Relaxed surfaces of YPtIn (Pnma)

Miller indices refer to the conventional cell with roughly a = 7.2 Å, b = 4.5 Å, c = 8.2 Å. A slab's termination, or an adsorbate's site, needn't be the most stable one. Unless it was free, the lattice is the bulk crystal's, which may come from another functional.

A (210) slab (16 In, 16 Pt and 16 Y atoms), relaxed in r2SCAN:
48
Lattice="8.2539 0 0 0 11.4341 0 0 0 25.0028" pbc="T T F"
Pt 5.186 0.4 7.961
Y 6.705 3.058 8.046
Pt 7.195 6.117 7.961
Y 5.676 8.775 8.046
In 4.528 5.519 8.066
In 7.853 11.236 8.066
In 3.478 2.574 8.237
In 0.649 8.291 8.237
Y 1.464 5.153 8.905
Y 2.663 10.87 8.905
Pt 0.932 2.064 9.098
Pt 3.195 7.781 9.098
Pt 5.11 3.755 10.426
Pt 7.271 9.472 10.426
Y 5.61 0.784 10.614
Y 6.771 6.501 10.614
In 7.736 3.338 11.045
In 4.645 9.056 11.045
In 0.51 0.239 11.223
In 3.617 5.956 11.223
Y 2.63 2.807 11.578
Y 1.497 8.524 11.578
Pt 0.969 5.561 11.809
Pt 3.158 11.278 11.809
Pt 7.285 1.558 13.193
Pt 5.096 7.275 13.193
Y 5.624 4.312 13.425
Y 6.757 10.03 13.425
In 4.637 1.163 13.78
In 7.744 6.88 13.78
In 0.518 3.781 13.958
In 3.609 9.498 13.958
Y 1.483 0.618 14.389
Y 2.644 6.335 14.389
Pt 3.144 3.364 14.577
Pt 0.983 9.081 14.577
Pt 7.322 5.055 15.905
Pt 5.059 10.772 15.905
Y 6.79 1.967 16.098
Y 5.591 7.684 16.098
In 4.776 4.545 16.766
In 7.605 10.262 16.766
In 3.726 1.601 16.937
In 0.401 7.318 16.937
Pt 1.059 1.002 17.041
Y 1.549 4.061 16.956
Pt 3.068 6.719 17.041
Y 2.578 9.778 16.956

A (101) slab (8 In, 8 Pt and 8 Y atoms), relaxed in r2SCAN:
24
Lattice="4.5111 0 0 0 10.8382 0 0 0 25.0831" pbc="T T F"
In 1.128 2.133 7.769
In 1.128 6.52 8.164
Pt 3.383 8.05 8.195
Y 3.383 4.179 8.782
Y 1.128 9.789 9.003
Pt 3.383 1.304 9.106
Pt 1.128 4.94 10.522
Y 3.383 7.3 10.73
Y 1.128 2.093 11.026
In 3.383 10.535 11.33
Pt 1.128 9.01 11.836
In 3.383 4.36 12.125
In 1.128 6.478 12.958
Pt 3.383 1.828 13.247
In 1.128 0.303 13.753
Y 3.383 8.746 14.057
Y 1.128 3.539 14.353
Pt 3.383 5.898 14.561
Pt 1.128 9.534 15.978
Y 3.383 1.049 16.08
Y 1.128 6.659 16.301
Pt 1.128 2.788 16.888
In 3.383 4.318 16.919
In 3.383 8.706 17.314

A (110) slab (12 In, 12 Pt and 12 Y atoms), relaxed in r2SCAN:
36
Lattice="8.348 0 0 0 8.2539 0 0 0 26.6896" pbc="T T F"
Pt 7.24 5.33 8.101
In 8.306 7.838 8.062
Y 0.005 2.734 8.674
Y 4.954 6.829 8.883
In 5.342 3.564 8.969
Pt 2.118 7.292 9.647
Pt 6.21 1.041 9.688
In 2.628 4.623 9.682
Y 3.326 1.503 10.432
Y 7.853 5.663 10.712
In 0.257 0.556 11.117
Pt 0.87 3.224 11.373
Pt 4.946 5.116 11.431
In 5.616 7.74 11.893
Y 6.292 2.668 12.253
Y 2.52 6.752 12.475
In 3.195 3.618 12.946
Pt 3.801 0.972 13.339
Pt 8.019 7.282 13.35
In 0.278 4.636 13.743
Y 0.952 1.502 14.215
Y 5.528 5.586 14.437
In 6.204 0.514 14.796
Pt 6.875 3.138 15.259
Pt 2.602 5.03 15.316
In 3.215 7.698 15.572
Y 3.968 2.591 15.978
Y 0.147 6.751 16.258
Pt 1.355 0.962 17.042
In 0.845 3.631 17.008
Pt 5.611 7.213 17.002
In 6.479 4.69 17.72
Y 6.867 1.425 17.806
Y 3.467 5.52 18.015
In 3.515 0.416 18.628
Pt 4.58 2.924 18.588

A (001) slab (8 In, 8 Pt and 8 Y atoms), relaxed in r2SCAN:
24
Lattice="4.5111 0 0 0 7.0241 0 0 0 30.6583" pbc="T T F"
Y 1.128 3.772 7.843
Pt 3.383 1.971 8.341
In 3.383 6.083 8.432
In 1.128 0.958 9.538
Pt 1.128 5.297 10.159
Y 3.383 3.331 10.658
Y 3.383 6.78 11.774
Pt 1.128 1.691 12.265
In 1.128 4.486 12.777
In 3.383 2.414 13.784
Pt 3.383 5.202 14.238
Y 1.128 0.16 14.716
Y 1.128 3.672 15.942
Pt 3.383 1.69 16.421
In 3.383 5.926 16.875
In 1.128 0.974 17.882
Pt 1.128 5.203 18.393
Y 3.383 3.268 18.884
Y 3.383 6.843 20.001
Pt 1.128 1.785 20.499
In 1.128 4.47 21.12
In 3.383 2.571 22.226
Pt 3.383 5.483 22.317
Y 1.128 0.26 22.816
